Relaxed point defects in SnHfO3 (R-3)

Each is one defect in a periodic cell, named by the atoms that it adds and removes. Nearby atoms may have rearranged, and its site needn't be the most stable one. Unless it was free, the lattice is the bulk crystal's, which may come from another functional.

Hf in place of one Sn atom (Hf13O36Sn11, charge +1, atomic moments summing to 0.5 μB), loosely relaxed in r2SCAN+rVV10:
60
Lattice="-2.6881 -7.7599 6.7955 -8.0643 1.552 6.7955 -8.0643 -1.552 -6.7955" pbc="T T T"
Hf -8.092 -1.551 -6.195
Sn -8.058 -4.636 -2.251
O -9.948 -4.674 -1.142
O -7.129 -3.055 -1.13
O -12.525 -3.037 -1.111
O -9.825 -1.605 -1.142
O -4.431 -1.612 -1.066
O -9.95 -7.905 -0.865
Hf -10.778 -6.127 0.016
Hf -10.723 -3.08 -0.038
Hf -5.409 -3.119 0.004
Hf -13.369 -1.572 0.029
Hf -8.059 -1.549 -0.047
Hf -2.762 -1.591 0.095
O -8.979 -6.23 1.048
O -8.981 -3.055 1.042
O -6.211 -4.686 1.058
O -11.579 -4.622 1.091
O -14.362 -3.065 1.062
O -11.648 -1.605 1.08
O -6.334 -1.626 1.074
O -8.875 0.004 1.056
O -3.609 0.002 1.14
O -11.703 -7.618 1.199
O -3.648 -3.105 1.151
O -0.951 -1.682 1.211
O -14.208 0.007 1.162
Sn -13.447 -4.634 2.21
Sn -8.052 -4.647 2.18
Sn -10.675 0.036 2.238
Sn -5.448 -0.013 2.228
Sn -13.473 -7.772 4.542
Sn -8.049 -7.786 4.562
Sn -5.376 -3.135 4.588
Sn -10.752 -3.044 4.565
O -9.916 -7.775 5.633
O -12.524 -6.165 5.647
O -15.309 -7.755 5.712
O -7.109 -6.16 5.691
O -15.215 -4.729 5.664
O -9.831 -4.699 5.652
O -4.476 -4.717 5.748
O -12.61 -3.083 5.667
O -7.264 -3.082 5.678
O -9.851 -1.485 5.755
O -7.259 0.161 5.92
O -4.379 -7.765 6.08
Hf -10.755 -6.224 6.709
Hf -13.411 -4.644 6.724
Hf -16.044 -6.177 6.836
Hf -8.099 -4.681 6.755
Hf -8.092 -1.616 6.821
Hf -5.45 -6.174 6.877
O -9.005 -6.178 7.823
O -11.67 -4.727 7.826
O -14.325 -6.139 7.882
O -6.354 -4.672 7.91
O -8.914 -3.135 7.89
Sn -10.775 -3.187 9.005
Sn -10.37 -6.123 10.931

Sn in place of one O atom (Hf12O35Sn13, charge +2), relaxed in r2SCAN+rVV10:
60
Lattice="-2.6881 -7.7599 6.7955 -8.0643 1.552 6.7955 -8.0643 -1.552 -6.7955" pbc="T T T"
Sn -8.297 -1.473 -4.541
Sn -8.047 -4.605 -2.171
O -12.415 -3.155 -1.272
O -9.88 -4.673 -1.05
O -7.16 -3.032 -1.024
O -9.852 -1.569 -1.017
O -4.487 -1.581 -1.049
Hf -13.378 -1.642 -0.499
Hf -10.745 -6.239 0.003
Hf -10.71 -3.13 0.028
Hf -8.059 -1.521 0.049
Hf -2.734 -1.531 0.019
Hf -5.394 -3.082 0.072
O -14.288 -2.843 1.047
O -11.837 -1.633 1.019
O -11.748 -7.654 1.128
O -8.978 -6.315 1.102
O -11.59 -4.673 1.08
O -6.226 -4.667 1.119
O -9.014 -3.023 1.14
O -3.62 -3.031 1.133
O -6.314 -1.569 1.141
O -0.957 -1.558 1.116
O -3.536 0.034 1.112
O -8.869 0.058 1.129
Sn -13.407 -4.7 2.18
Sn -8.069 -4.679 2.232
Sn -10.674 0.058 2.166
Sn -5.376 0.052 2.219
Sn -13.595 -1.282 2.51
Sn -5.405 -3.251 4.514
Sn -13.294 -7.722 4.576
Sn -8.086 -7.731 4.634
Sn -10.777 -3.05 4.608
O -15.26 -7.707 5.633
O -7.187 0.002 5.621
O -4.588 -7.751 5.705
O -9.938 -7.74 5.716
O -12.477 -6.116 5.711
O -7.156 -6.093 5.684
O -4.407 -4.758 5.665
O -15.187 -4.71 5.704
O -9.819 -4.645 5.723
O -12.616 -3.062 5.74
O -9.827 -1.458 5.729
O -17.885 -6.28 5.828
O -7.167 -3.013 5.757
Hf -10.708 -6.158 6.805
Hf -5.414 -6.196 6.775
Hf -16.054 -6.142 6.75
Hf -13.381 -4.615 6.818
Hf -8.058 -4.583 6.795
Hf -8.095 -1.484 6.805
O -14.345 -6.158 7.881
O -8.958 -6.102 7.892
O -11.661 -4.68 7.912
O -6.291 -4.677 7.872
O -8.854 -3.033 7.911
Sn -10.719 -3.07 9.025
Sn -10.852 -6.132 11.358

Sn in place of one O atom (Hf12O35Sn13, charge +4), loosely relaxed in r2SCAN+rVV10:
60
Lattice="-2.6881 -7.7599 6.7955 -8.0643 1.552 6.7955 -8.0643 -1.552 -6.7955" pbc="T T T"
Sn -9.223 -1.523 -4.516
Sn -8.025 -4.39 -2.301
O -12.406 -3.142 -1.18
O -7.11 -2.932 -1.063
O -4.519 -1.495 -1.067
O -9.75 -4.713 -1.03
O -9.759 -1.656 -1.023
Hf -10.756 -6.281 -0.159
Hf -13.307 -1.723 -0.194
Hf -2.663 -1.612 -0.169
Hf -10.648 -3.196 0.058
Hf -5.383 -3.087 0.051
Hf -8.049 -1.542 0.158
O -11.718 -7.702 0.948
O -11.517 -4.768 1.026
O -14.261 -3.047 1.036
O -3.599 -3.006 1.044
O -11.667 -1.636 1.017
O -8.998 -6.695 1.059
O -6.259 -4.655 1.072
O -1.017 -1.656 1.087
O -8.938 -3.101 1.188
O -6.257 -1.562 1.164
O -8.944 0.005 1.182
O -3.156 0.002 1.212
Sn -10.848 0.018 2.126
Sn -8.912 -8.537 2.179
Sn -8.04 -4.761 2.2
Sn -13.374 -4.733 2.153
Sn -5.287 0.009 2.267
Sn -5.45 -3.14 4.509
Sn -10.72 -3.166 4.593
Sn -13.242 -7.797 4.689
Sn -8.216 -7.746 4.806
O -17.871 -6.22 5.513
O -15.095 -4.561 5.464
O -15.229 -7.821 5.561
O -4.586 -7.786 5.553
O -4.427 -4.746 5.556
O -7.225 -6.216 5.667
O -12.586 -3.055 5.727
O -7.228 -3.102 5.719
O -9.744 -1.515 5.655
O -9.988 -7.737 5.779
O -12.489 -6.173 5.772
O -9.841 -4.73 5.79
O -7.102 0.042 5.804
Hf -15.991 -6.093 6.215
Hf -5.39 -6.202 6.604
Hf -13.381 -4.6 6.787
Hf -8.014 -1.531 6.848
Hf -8.074 -4.616 6.856
Hf -10.745 -6.172 6.955
O -14.528 -6.144 7.704
O -6.256 -4.762 7.797
O -8.938 -6.179 7.942
O -8.851 -3.081 7.936
O -11.721 -4.677 7.956
Sn -10.736 -3.004 9.022
Sn -10.782 -6.326 11.273

Sn in place of one O atom (Hf12O35Sn13, charge -2), loosely relaxed in r2SCAN+rVV10:
60
Lattice="-2.6881 -7.7599 6.7955 -8.0643 1.552 6.7955 -8.0643 -1.552 -6.7955" pbc="T T T"
Sn -8.722 -1.664 -4.237
Sn -8.038 -4.716 -2.182
O -12.443 -3.141 -1.151
O -4.482 -1.622 -1.178
O -9.834 -1.622 -1.092
O -9.837 -4.76 -1.014
O -7.196 -3.118 -1.037
O -9.779 -7.802 -0.794
Hf -5.388 -3.084 -0.081
Hf -13.367 -1.684 -0.081
Hf -2.738 -1.512 -0.14
Hf -10.677 -3.184 -0.02
Hf -8.093 -1.53 0.019
Hf -10.689 -6.257 0.234
O -14.338 -3.215 0.934
O -3.626 -3.017 1.013
O -11.571 -1.664 0.978
O -6.278 -1.583 1.038
O -3.577 0.046 0.967
O -6.121 -4.646 1.105
O -8.973 -3.041 1.127
O -1.091 -1.666 1.082
O -8.787 0.035 1.095
O -8.88 -6.218 1.234
O -11.536 -4.635 1.188
O -11.781 -7.606 1.273
Sn -5.363 0.028 2.106
Sn -13.458 -4.637 2.232
Sn -7.944 -4.581 2.269
Sn -10.931 -0.095 2.29
Sn -14.047 -0.446 2.485
Sn -8.225 -7.778 4.369
Sn -10.749 -3.081 4.536
Sn -13.463 -7.745 4.61
Sn -5.38 -3.262 4.621
O -6.823 -5.684 5.548
O -10.068 -7.807 5.576
O -9.811 -4.692 5.629
O -7.306 -2.969 5.59
O -9.822 -1.463 5.628
O -4.482 -7.691 5.719
O -12.483 -6.134 5.674
O -12.599 -3.102 5.65
O -15.361 -7.756 5.804
O -15.184 -4.774 5.791
O -4.264 -4.677 5.78
O -7.128 0.041 5.798
Hf -10.713 -6.228 6.745
Hf -8.018 -4.584 6.662
Hf -5.357 -6.113 6.8
Hf -13.371 -4.638 6.796
Hf -8.102 -1.496 6.823
Hf -16.033 -6.218 6.987
O -8.881 -6.183 7.705
O -11.591 -4.673 7.837
O -14.216 -6.124 7.932
O -6.325 -4.643 7.921
O -8.9 -3.077 7.857
Sn -10.742 -3.035 8.935
Sn -10.678 -6.104 11.488

Sn in place of one O atom (Hf12O35Sn13, charge -4), loosely relaxed in r2SCAN+rVV10:
60
Lattice="-2.6881 -7.7599 6.7955 -8.0643 1.552 6.7955 -8.0643 -1.552 -6.7955" pbc="T T T"
Sn -6.201 -1.777 -4.476
Sn -8.474 -2.888 -3.354
O -10.284 -4.608 -1.393
O -12.592 -3.142 -1.223
O -7.037 -2.824 -1.224
O -4.36 -1.664 -1.094
O -9.749 -1.526 -1.042
Hf -10.762 -6.153 -0.289
Hf -5.407 -3.187 -0.191
Hf -10.71 -3.124 -0.171
Hf -13.479 -1.709 -0.154
Hf -7.979 -1.552 0.039
Hf -2.713 -1.649 0.119
O -8.916 -6.149 0.662
O -6.244 -4.767 0.854
O -8.964 -3.147 0.937
O -11.738 -1.683 0.928
O -11.515 -4.64 0.983
O -11.661 -7.407 1.112
O -14.334 -3.23 1.055
O -3.699 -3.158 1.106
O -6.212 -1.751 1.11
O -8.578 -0.058 1.23
O -3.519 -0.07 1.216
O -1.107 -1.929 1.285
Sn -8.061 -4.776 1.991
Sn -13.253 -4.655 2.231
Sn -5.39 -0.15 2.283
Sn -11.362 -0.044 2.324
Sn -10.636 -7.422 3.025
Sn -13.144 -7.768 4.38
Sn -7.851 -7.713 4.578
Sn -5.512 -3.25 4.578
Sn -10.594 -3.214 4.635
O -14.907 -5.09 5.377
O -15.716 -7.907 5.573
O -17.991 -6.249 5.604
O -4.559 -4.822 5.634
O -12.49 -3.181 5.618
O -9.751 -7.729 5.74
O -12.313 -6.27 5.74
O -9.732 -4.734 5.841
O -7.287 -3.168 5.761
O -9.823 -1.582 5.776
O -7.302 -0.134 5.821
O -4.501 -7.826 5.901
O -7.027 -6.102 5.906
Hf -16.081 -6.179 6.448
Hf -13.392 -4.775 6.631
Hf -7.995 -4.708 6.947
Hf -10.669 -6.281 6.96
Hf -5.312 -6.251 6.985
Hf -8.114 -1.641 6.975
O -14.431 -6.19 7.746
O -11.686 -4.752 7.907
O -6.228 -4.707 8.047
O -8.887 -6.199 8.052
O -8.903 -3.203 8.064
Sn -10.835 -3.148 9.042
Sn -10.864 -6.354 11.433

Sn in place of one O atom (Hf12O35Sn13, charge +3, atomic moments summing to 0.5 μB), relaxed in r2SCAN+rVV10:
60
Lattice="-2.6881 -7.7599 6.7955 -8.0643 1.552 6.7955 -8.0643 -1.552 -6.7955" pbc="T T T"
Sn -8.375 -1.504 -4.498
Sn -8.085 -4.524 -2.177
O -12.403 -3.174 -1.279
O -4.499 -1.584 -1.076
O -9.879 -4.678 -1.029
O -7.173 -2.993 -1.03
O -9.878 -1.571 -0.977
Hf -13.358 -1.682 -0.519
Hf -10.746 -6.27 0.022
Hf -2.745 -1.537 -0.011
Hf -10.699 -3.155 0.056
Hf -5.406 -3.059 0.077
Hf -8.072 -1.503 0.086
O -11.903 -1.621 1.047
O -11.753 -7.676 1.139
O -8.95 -6.33 1.063
O -11.589 -4.697 1.104
O -6.236 -4.661 1.097
O -3.628 -3.027 1.118
O -14.29 -2.813 1.056
O -0.978 -1.553 1.125
O -3.53 0.024 1.099
O -8.89 0.086 1.136
O -9.019 -3.022 1.162
O -6.316 -1.551 1.151
Sn -13.389 -4.803 2.207
Sn -8.06 -4.707 2.23
Sn -10.703 0.134 2.159
Sn -5.359 0.066 2.224
Sn -13.487 -1.564 2.662
Sn -5.411 -3.279 4.51
Sn -13.282 -7.727 4.604
Sn -8.109 -7.711 4.622
Sn -10.749 -3.043 4.615
O -15.262 -7.723 5.63
O -15.16 -4.641 5.61
O -4.587 -7.759 5.684
O -9.965 -7.738 5.719
O -12.477 -6.1 5.702
O -7.157 -6.076 5.678
O -4.398 -4.766 5.675
O -9.814 -4.627 5.723
O -12.617 -3.027 5.713
O -9.81 -1.458 5.722
O -7.178 0.021 5.652
O -17.884 -6.298 5.822
O -7.15 -3.002 5.781
Hf -16.017 -6.06 6.615
Hf -5.42 -6.217 6.748
Hf -10.702 -6.147 6.805
Hf -13.35 -4.575 6.802
Hf -8.055 -4.576 6.804
Hf -8.091 -1.478 6.821
O -14.371 -6.132 7.818
O -8.956 -6.1 7.887
O -11.658 -4.658 7.904
O -6.285 -4.707 7.888
O -8.845 -3.026 7.925
Sn -10.715 -3.046 9.026
Sn -10.847 -6.152 11.342

Sn in place of one O atom (Hf12O35Sn13, charge +1, atomic moments summing to 0.6 μB), loosely relaxed in r2SCAN+rVV10:
60
Lattice="-2.6881 -7.7599 6.7955 -8.0643 1.552 6.7955 -8.0643 -1.552 -6.7955" pbc="T T T"
Sn -8.619 -1.531 -4.386
Sn -8.009 -4.644 -2.195
O -12.429 -3.157 -1.26
O -9.863 -4.732 -1.092
O -9.79 -1.603 -1.111
O -7.159 -3.064 -1.02
O -4.496 -1.566 -1.048
Hf -13.331 -1.631 -0.383
Hf -10.735 -6.254 0.032
Hf -10.673 -3.157 -0.045
Hf -5.398 -3.094 0.05
Hf -8.058 -1.528 0.026
Hf -2.731 -1.541 -0.021
O -11.67 -1.646 0.903
O -11.767 -7.645 1.148
O -8.966 -6.3 1.12
O -11.571 -4.658 1.064
O -6.205 -4.668 1.127
O -8.99 -3.047 1.108
O -3.62 -3.037 1.105
O -14.292 -2.814 1.091
O -6.305 -1.577 1.128
O -1.009 -1.607 1.133
O -8.873 0.029 1.095
O -3.511 0.028 1.111
Sn -10.763 -0.065 2.145
Sn -8.057 -4.666 2.226
Sn -13.399 -4.622 2.17
Sn -5.363 0.032 2.212
Sn -13.892 -0.845 2.526
Sn -5.39 -3.236 4.525
Sn -13.33 -7.696 4.577
Sn -8.091 -7.739 4.633
Sn -10.769 -3.064 4.602
O -15.281 -7.702 5.63
O -9.917 -7.737 5.71
O -4.567 -7.746 5.707
O -12.454 -6.109 5.707
O -7.155 -6.108 5.68
O -4.397 -4.758 5.668
O -15.178 -4.735 5.728
O -9.814 -4.657 5.722
O -12.611 -3.07 5.725
O -9.804 -1.46 5.715
O -7.152 0.01 5.672
O -7.165 -3.012 5.755
O -17.877 -6.285 5.861
Hf -16.054 -6.176 6.807
Hf -10.71 -6.172 6.832
Hf -5.406 -6.185 6.78
Hf -13.382 -4.631 6.818
Hf -8.056 -4.584 6.789
Hf -8.067 -1.473 6.823
O -14.313 -6.158 7.885
O -8.943 -6.109 7.896
O -11.644 -4.673 7.908
O -6.283 -4.651 7.855
O -8.849 -3.041 7.906
Sn -10.716 -3.058 9.011
Sn -10.804 -6.146 11.386

Sn in place of one O atom (Hf12O35Sn13, charge -1, atomic moments summing to 0.6 μB), loosely relaxed in r2SCAN+rVV10:
60
Lattice="-2.6881 -7.7599 6.7955 -8.0643 1.552 6.7955 -8.0643 -1.552 -6.7955" pbc="T T T"
Sn -8.757 -1.638 -4.266
Sn -8.027 -4.653 -2.205
O -12.438 -3.127 -1.191
O -9.86 -4.744 -1.082
O -9.799 -1.6 -1.1
O -4.493 -1.554 -1.112
O -7.176 -3.079 -1.039
Hf -13.349 -1.658 -0.155
Hf -2.718 -1.539 -0.097
Hf -10.666 -3.167 -0.047
Hf -5.39 -3.075 -0.032
Hf -8.073 -1.518 0.032
Hf -10.723 -6.262 0.121
O -14.311 -3.104 0.991
O -3.623 -3.029 1.045
O -11.589 -1.658 0.95
O -8.92 -6.239 1.137
O -11.54 -4.645 1.113
O -6.156 -4.648 1.095
O -8.969 -3.052 1.104
O -1.051 -1.674 1.093
O -6.289 -1.589 1.094
O -8.844 0.027 1.101
O -3.524 0.015 1.052
O -11.769 -7.621 1.212
Sn -13.409 -4.638 2.202
Sn -7.991 -4.632 2.23
Sn -10.888 -0.074 2.236
Sn -5.342 0.011 2.171
Sn -14.033 -0.389 2.47
Sn -8.142 -7.731 4.499
Sn -13.412 -7.71 4.584
Sn -5.377 -3.209 4.577
Sn -10.74 -3.096 4.564
O -9.948 -7.757 5.672
O -15.353 -7.749 5.714
O -4.511 -7.722 5.712
O -12.442 -6.109 5.687
O -7.04 -5.985 5.678
O -15.168 -4.743 5.725
O -9.811 -4.683 5.698
O -4.362 -4.714 5.717
O -12.596 -3.07 5.671
O -7.243 -3.042 5.664
O -9.807 -1.483 5.659
O -7.13 0.006 5.754
O -17.866 -6.254 5.896
Hf -10.715 -6.204 6.822
Hf -5.377 -6.164 6.801
Hf -13.372 -4.629 6.785
Hf -8.038 -4.609 6.753
Hf -8.071 -1.512 6.834
Hf -16.045 -6.19 6.858
O -14.26 -6.132 7.874
O -8.924 -6.147 7.856
O -11.625 -4.663 7.882
O -6.293 -4.65 7.895
O -8.88 -3.071 7.901
Sn -10.737 -3.038 8.977
Sn -10.725 -6.159 11.437

Sn in place of one O atom (Hf12O35Sn13, charge -3, atomic moments summing to 0.6 μB), loosely relaxed in r2SCAN+rVV10:
60
Lattice="-2.6881 -7.7599 6.7955 -8.0643 1.552 6.7955 -8.0643 -1.552 -6.7955" pbc="T T T"
Sn -8.428 -2.964 -3.311
O -10.278 -4.648 -1.403
O -12.584 -3.13 -1.216
O -7.039 -2.801 -1.176
O -9.756 -1.554 -1.077
O -4.377 -1.62 -1.035
Hf -10.768 -6.177 -0.284
Hf -10.697 -3.162 -0.196
Hf -5.408 -3.152 -0.122
Hf -13.424 -1.717 -0.101
Hf -8.011 -1.557 0.045
Hf -2.683 -1.644 0.143
O -8.933 -6.154 0.695
O -6.259 -4.75 0.876
O -11.655 -1.678 0.933
O -11.538 -4.656 0.964
O -8.973 -3.148 0.956
O -11.706 -7.439 1.092
O -14.323 -3.231 1.064
O -3.689 -3.133 1.139
O -6.269 -1.703 1.158
O -3.509 -0.056 1.212
O -8.83 -0.026 1.17
O -1.054 -1.908 1.273
Sn -8.076 -4.78 2.019
Sn -10.927 -0.049 2.127
Sn -13.27 -4.694 2.223
Sn -5.366 -0.104 2.296
Sn -14.163 -0.224 2.388
Sn -10.719 -7.493 2.994
Sn -13.203 -7.765 4.386
Sn -10.621 -3.174 4.62
Sn -5.499 -3.24 4.562
Sn -7.936 -7.766 4.651
O -14.955 -5.058 5.408
O -15.667 -7.903 5.646
O -4.563 -4.837 5.604
O -12.503 -3.116 5.631
O -17.974 -6.291 5.657
O -12.33 -6.217 5.681
O -7.287 -3.185 5.741
O -9.79 -7.732 5.786
O -7.094 -6.176 5.847
O -9.767 -4.736 5.813
O -9.818 -1.566 5.772
O -4.508 -7.836 5.867
O -7.253 -0.108 5.864
Hf -16.064 -6.183 6.509
Hf -13.405 -4.722 6.592
Hf -5.334 -6.259 6.93
Hf -10.717 -6.24 6.924
Hf -8.023 -4.722 6.911
Hf -8.094 -1.644 6.954
O -14.345 -6.195 7.733
O -11.701 -4.732 7.898
O -8.944 -6.207 8.028
O -6.257 -4.724 7.983
O -8.897 -3.213 8.027
Sn -10.813 -3.151 9.046
Sn -10.824 -6.365 11.455

Sn in place of one O atom (Hf12O35Sn13, charge -5, atomic moments summing to 0.6 μB), loosely relaxed in r2SCAN+rVV10:
60
Lattice="-2.6881 -7.7599 6.7955 -8.0643 1.552 6.7955 -8.0643 -1.552 -6.7955" pbc="T T T"
Sn -8.373 -2.866 -3.268
O -10.289 -4.702 -1.305
O -12.6 -3.186 -1.254
O -7.114 -2.783 -1.238
O -4.324 -1.614 -1.155
O -9.821 -1.532 -1.006
Hf -5.427 -3.1 -0.272
Hf -10.722 -3.166 -0.165
Hf -13.471 -1.74 -0.179
Hf -10.767 -6.208 -0.107
Hf -2.708 -1.644 0.125
Hf -8.053 -1.507 0.068
O -8.89 -6.178 0.781
O -6.262 -4.688 0.805
O -11.779 -1.753 0.91
O -11.552 -4.637 1.048
O -14.364 -3.26 1.01
O -8.998 -3.143 0.972
O -3.744 -3.143 1.06
O -6.237 -1.697 1.066
O -11.724 -7.417 1.227
O -3.541 -0.093 1.236
O -8.657 -0.017 1.286
Sn -8.012 -4.724 2.012
Sn -13.322 -4.668 2.232
Sn -14.147 -0.254 2.349
Sn -11.119 -0.075 2.307
Sn -5.422 -0.126 2.257
Sn -10.273 -7.411 3.425
Sn -7.287 -7.655 4.207
Sn -13.001 -7.792 4.289
Sn -5.46 -3.323 4.578
Sn -10.643 -3.193 4.585
O -15.011 -5.043 5.42
O -15.729 -7.912 5.576
O -12.546 -3.131 5.558
O -10.074 -7.718 5.734
O -18 -6.289 5.741
O -12.365 -6.19 5.684
O -4.533 -4.843 5.699
O -7.299 -3.195 5.692
O -9.851 -1.587 5.743
O -9.788 -4.742 5.797
O -7.32 -0.138 5.812
O -4.487 -7.821 5.947
O -6.997 -6.142 5.865
Hf -16.07 -6.221 6.525
Hf -13.445 -4.722 6.587
Hf -8.025 -4.758 6.837
Hf -10.748 -6.251 6.95
Hf -8.133 -1.674 6.932
Hf -5.309 -6.251 7.056
O -14.347 -6.223 7.711
O -11.748 -4.69 7.886
O -8.926 -6.22 7.986
O -6.304 -4.702 8.016
O -8.933 -3.247 7.988
O -9.169 -0.424 8.065
Sn -10.844 -3.123 8.997
Sn -10.861 -6.313 11.48

Sn in place of one Hf atom (Hf11O36Sn13, charge -2), loosely relaxed in r2SCAN+rVV10:
60
Lattice="-2.6881 -7.7599 6.7955 -8.0643 1.552 6.7955 -8.0643 -1.552 -6.7955" pbc="T T T"
Sn -8.062 -1.56 -4.62
Sn -8.041 -4.674 -2.228
O -7.043 -3.198 -1.159
O -10.068 -1.652 -1.244
O -9.927 -4.665 -1.128
O -12.568 -3.121 -1.056
O -4.455 -1.596 -1.098
Hf -2.697 -1.565 -0.052
Hf -10.753 -6.193 -0.041
Hf -10.726 -3.095 -0.002
Hf -5.406 -3.078 0.023
Hf -13.427 -1.569 -0.024
Sn -8.079 -1.542 0.084
O -11.663 -4.701 1.036
O -3.538 -3.091 1.031
O -11.663 -7.715 1.062
O -9.028 -6.309 1.088
O -6.201 -4.664 1.116
O -14.384 -3.031 1.101
O -11.695 -1.613 1.086
O -0.92 -1.592 1.052
O -14.278 -0.018 1.076
O -3.446 -0.004 1.092
O -9.129 -3.308 1.222
O -6.019 -1.621 1.275
O -9.051 0.3 1.359
Sn -8.062 -4.764 2.243
Sn -13.441 -4.661 2.177
Sn -5.263 0.03 2.255
Sn -10.874 0.054 2.279
Sn -8.048 -7.712 4.543
Sn -13.474 -7.736 4.564
Sn -10.775 -3.123 4.62
Sn -5.391 -3.12 4.588
O -9.815 -7.513 5.573
O -4.443 -4.748 5.648
O -15.328 -7.759 5.683
O -4.545 -7.757 5.656
O -17.891 -6.157 5.678
O -12.521 -6.165 5.734
O -7.113 -6.136 5.697
O -15.196 -4.731 5.689
O -12.596 -3.099 5.711
O -7.236 -3.113 5.694
O -9.793 -1.49 5.661
O -7.131 -0.066 5.675
O -9.852 -4.649 5.776
Hf -16.131 -6.211 6.783
Hf -5.365 -6.207 6.782
Hf -8.086 -4.674 6.79
Hf -13.423 -4.642 6.797
Hf -8.059 -1.557 6.788
Hf -10.77 -6.265 6.853
O -8.97 -6.151 7.921
O -14.419 -6.1 7.909
O -6.294 -4.713 7.87
O -11.663 -4.636 7.861
O -8.848 -3.095 7.91
Sn -10.734 -3.095 8.969
Sn -10.741 -6.208 11.365

One interstitial Sn atom (Hf28O84Sn29, charge +2), relaxed in r2SCAN+rVV10:
141
Lattice="10.7524 9.3118 0 -2.6881 13.9677 0 2.6881 7.7599 13.5909" pbc="T T T"
Hf -0.016 6.205 0.022
Hf 2.669 7.759 0.024
Hf 8.046 7.758 0.023
Hf 2.667 10.865 0.023
Hf 8.044 10.861 0.018
Hf -0.02 12.413 -0.001
Hf -0.02 15.515 0.024
Hf 5.358 15.518 0.022
Hf 2.67 17.068 0.024
Hf 8.052 17.068 0.001
Hf 8.047 20.173 0.024
Hf 5.357 6.206 0.073
O 1.735 3.046 1.103
O 4.518 4.643 1.13
O 1.746 6.257 1.112
O -0.945 7.707 1.101
O 4.426 7.717 1.13
O 1.833 9.311 1.109
O 7.207 9.31 1.108
O -0.942 10.918 1.102
O 4.433 10.924 1.102
O 9.808 10.913 1.098
O 1.737 12.363 1.102
O 7.114 12.365 1.096
O -0.854 13.96 1.101
O 4.522 13.963 1.098
O 9.898 13.958 1.098
O 1.742 15.569 1.11
O 7.126 15.571 1.1
O 4.433 17.019 1.11
O 7.216 18.615 1.102
O 4.442 20.227 1.131
O 7.12 21.673 1.109
Sn 2.655 4.642 2.215
Sn -0.022 9.314 2.205
Sn 5.357 9.33 2.215
Sn 2.669 13.959 2.204
Sn 8.048 13.962 2.187
Sn 5.374 18.613 2.215
Sn 8.05 23.278 2.204
Sn 8.053 10.745 4.521
Sn 5.29 15.571 4.521
Sn 10.857 15.556 4.53
Sn 2.689 10.871 4.577
Sn -0.022 15.501 4.575
Sn 8.088 20.144 4.574
Sn 2.68 20.165 4.571
O 9.029 12.402 5.587
O 6.24 13.898 5.586
O 8.932 15.566 5.593
O 3.499 6.206 5.686
O 0.962 7.824 5.686
O 6.318 7.814 5.675
O 3.641 9.278 5.699
O 0.839 10.865 5.698
O 3.639 12.461 5.715
O 0.911 13.897 5.69
O 3.486 15.528 5.672
O 0.882 17.122 5.697
O 3.616 18.536 5.673
O 8.987 18.532 5.721
O 6.228 20.121 5.69
O 9.005 21.755 5.689
O 6.306 23.172 5.668
O 8.883 24.84 5.717
O 6.285 10.899 5.761
O 11.601 13.945 5.77
O 6.309 17.021 5.763
Hf 8.065 13.954 6.362
Hf 2.723 7.782 6.784
Hf 5.402 9.311 6.769
Hf 0 12.403 6.816
Hf 5.363 12.42 6.814
Hf 10.745 12.383 6.82
Hf 2.662 13.968 6.753
Hf 2.642 17.074 6.77
Hf 8.086 17.061 6.821
Hf -0.023 18.628 6.777
Hf 5.373 18.583 6.763
Hf 10.775 18.629 6.767
Hf 5.387 21.667 6.765
Hf 8.069 23.238 6.752
O 1.88 6.232 7.897
O 4.48 7.82 7.866
O 1.767 9.254 7.883
O 4.591 10.867 7.895
O 1.774 12.469 7.877
O 7.201 12.626 7.897
O 4.442 13.946 7.866
O 9.645 13.871 7.901
O 7.344 15.366 7.899
O 1.848 15.51 7.871
O 4.404 17.118 7.885
O 9.865 17.098 7.879
O 7.125 18.511 7.893
O 1.736 18.573 7.861
O 4.546 20.131 7.855
O 9.916 20.151 7.88
O 7.138 21.763 7.869
O 4.472 23.171 7.882
O 9.811 23.221 7.874
O 7.196 24.787 7.866
O 9.789 26.456 7.901
Sn 8.102 10.689 8.987
Sn 2.698 10.863 8.996
Sn -0.005 15.507 8.994
Sn 5.216 15.557 8.989
Sn 10.868 15.616 8.997
Sn 2.695 20.163 8.98
Sn 8.058 20.158 8.992
Sn 8.058 13.954 9.447
Sn 2.663 7.756 11.421
Sn 5.366 12.416 11.447
Sn 2.673 17.067 11.421
Sn 8.042 17.063 11.445
Sn 5.358 21.732 11.421
Sn 10.736 21.726 11.408
Sn 8.042 26.382 11.448
O 3.599 9.356 12.506
O 6.283 10.812 12.517
O 3.514 12.415 12.509
O 6.295 14.018 12.539
O 3.603 15.459 12.513
O 8.965 15.455 12.536
O 0.819 17.075 12.508
O 6.196 17.07 12.516
O 11.558 17.066 12.512
O 3.598 18.67 12.51
O 8.968 18.666 12.506
O 0.902 20.12 12.508
O 6.277 20.12 12.504
O 11.657 20.114 12.503
O 3.507 21.73 12.51
O 8.878 21.733 12.505
O 6.286 23.338 12.514
O 11.669 23.329 12.508
O 8.968 24.781 12.507
O 6.188 26.392 12.538
O 8.969 27.982 12.516
Hf 2.666 10.856 13.59
Hf 8.042 20.178 13.587
